Relaxed structures: Zr(0001) on Li2O(111) (antifluorite structure)

The metal film is strained to fit the substrate, and the learned potential PET-MAD placed it. DFT then relaxed the substrate's upper half and the film's two nearest planes, with the rest of the film rigid.

The strained film alone (28 Zr atoms), relaxed in r2SCAN+rVV10:
28
Lattice="-1.6129 8.3807 0 -6.4515 -5.5872 0 0 0 31.1849" pbc="T T F"
Zr -4.838 0.934 17.916
Zr -5.301 -2.221 18.027
Zr -2.337 -1.058 18.007
Zr -1.868 2.116 18.024
Zr -7.345 2.919 18.025
Zr -4.361 4.106 18.011
Zr -1.366 5.357 18.008
Zr -6.453 -3.719 20.42
Zr -3.452 -2.564 20.439
Zr -5.978 -0.473 20.438
Zr -3.052 0.658 20.435
Zr -5.494 2.626 20.437
Zr -2.498 3.89 20.437
Zr -2.116 7.075 20.437
Zr -5.299 -2.251 23.1
Zr -2.304 -1.053 23.1
Zr -4.839 0.942 23.1
Zr -1.843 2.139 23.1
Zr -7.373 2.938 23.1
Zr -4.378 4.135 23.1
Zr -1.382 5.332 23.1
Zr -6.452 -3.714 25.669
Zr -3.456 -2.517 25.669
Zr -5.991 -0.521 25.669
Zr -2.995 0.676 25.669
Zr -5.53 2.671 25.669
Zr -2.534 3.869 25.669
Zr -2.074 7.061 25.669

The substrate's slab alone (56 Li and 28 O atoms), relaxed in r2SCAN+rVV10:
84
Lattice="-1.6129 8.3807 0 -6.4515 -5.5872 0 0 0 31.1849" pbc="T T F"
Li -6.456 -3.728 5.5
Li -4.843 -0.935 5.5
Li -1.618 -0.935 5.5
Li -6.456 1.859 5.5
Li -3.231 1.859 5.5
Li -4.843 4.652 5.5
Li -1.618 4.652 5.5
O -6.455 -1.866 6.133
O -3.229 -1.866 6.133
O -4.842 0.928 6.133
O -1.616 0.928 6.133
O -6.455 3.721 6.133
O -3.229 3.721 6.133
O -1.616 6.515 6.133
Li -4.843 -2.796 6.797
Li -6.456 -0.002 6.797
Li -3.23 -0.002 6.797
Li -0.005 -0.002 6.797
Li -4.843 2.791 6.797
Li -1.617 2.791 6.797
Li -3.23 5.585 6.797
Li -6.452 -1.864 8.118
Li -3.226 -1.864 8.118
Li -4.839 0.929 8.118
Li -1.613 0.929 8.118
Li -6.452 3.723 8.118
Li -3.226 3.723 8.118
Li -1.613 6.516 8.118
O -4.837 -2.793 8.782
O -6.449 0 8.782
O -3.224 0 8.782
O -8.062 2.794 8.782
O -4.837 2.794 8.782
O -1.611 2.794 8.782
O -3.224 5.588 8.782
Li -6.452 -3.725 9.442
Li -4.839 -0.931 9.442
Li -1.613 -0.931 9.442
Li -6.452 1.862 9.442
Li -3.226 1.862 9.442
Li -4.839 4.656 9.442
Li -1.613 4.656 9.442
Li -4.839 -2.794 10.759
Li -6.452 0 10.759
Li -3.226 0 10.759
Li 0 0 10.759
Li -4.839 2.794 10.759
Li -1.613 2.794 10.759
Li -3.226 5.587 10.759
O -6.449 -3.725 11.419
O -4.836 -0.931 11.419
O -1.611 -0.931 11.419
O -6.449 1.863 11.419
O -3.224 1.863 11.419
O -4.836 4.656 11.419
O -1.611 4.656 11.419
Li -6.451 -1.86 12.083
Li -3.225 -1.86 12.083
Li -4.838 0.933 12.083
Li -1.612 0.934 12.083
Li -6.451 3.727 12.083
Li -3.225 3.727 12.083
Li -1.612 6.521 12.083
Li -6.454 -3.723 13.407
Li -4.841 -0.929 13.407
Li -1.615 -0.929 13.407
Li -6.454 1.865 13.407
Li -3.228 1.865 13.407
Li -4.841 4.658 13.407
Li -1.615 4.658 13.407
O -6.452 -1.858 14.068
O -3.226 -1.858 14.068
O -4.839 0.936 14.068
O -1.613 0.936 14.068
O -6.452 3.729 14.068
O -3.226 3.729 14.068
O -1.613 6.523 14.068
Li -4.839 -2.791 14.705
Li -6.452 0.003 14.705
Li -3.226 0.003 14.705
Li 0 0.003 14.705
Li -4.839 2.797 14.705
Li -1.613 2.797 14.705
Li -3.226 5.59 14.705

The strained film alone (28 Zr atoms), relaxed in r2SCAN+rVV10:
28
Lattice="-1.6129 8.3807 0 -6.4515 -5.5872 0 0 0 31.1849" pbc="T T F"
Zr -5.095 -1.65 17.052
Zr -2.099 -0.452 17.052
Zr -4.634 1.543 17.052
Zr -1.639 2.74 17.052
Zr -7.168 3.539 17.052
Zr -4.173 4.736 17.052
Zr -1.178 5.933 17.052
Zr -6.23 -3.112 19.499
Zr -3.235 -1.915 19.499
Zr -5.77 0.08 19.499
Zr -2.774 1.278 19.499
Zr -5.309 3.273 19.499
Zr -2.313 4.47 19.499
Zr -1.853 7.663 19.499
Zr -5.081 -1.642 22.142
Zr -2.085 -0.445 22.142
Zr -4.62 1.55 22.142
Zr -1.625 2.748 22.142
Zr -7.154 3.546 22.142
Zr -4.159 4.743 22.142
Zr -1.164 5.94 22.142
Zr -6.233 -3.106 24.711
Zr -3.237 -1.908 24.711
Zr -5.772 0.087 24.711
Zr -2.777 1.284 24.711
Zr -5.311 3.28 24.711
Zr -2.316 4.477 24.711
Zr -1.855 7.67 24.711
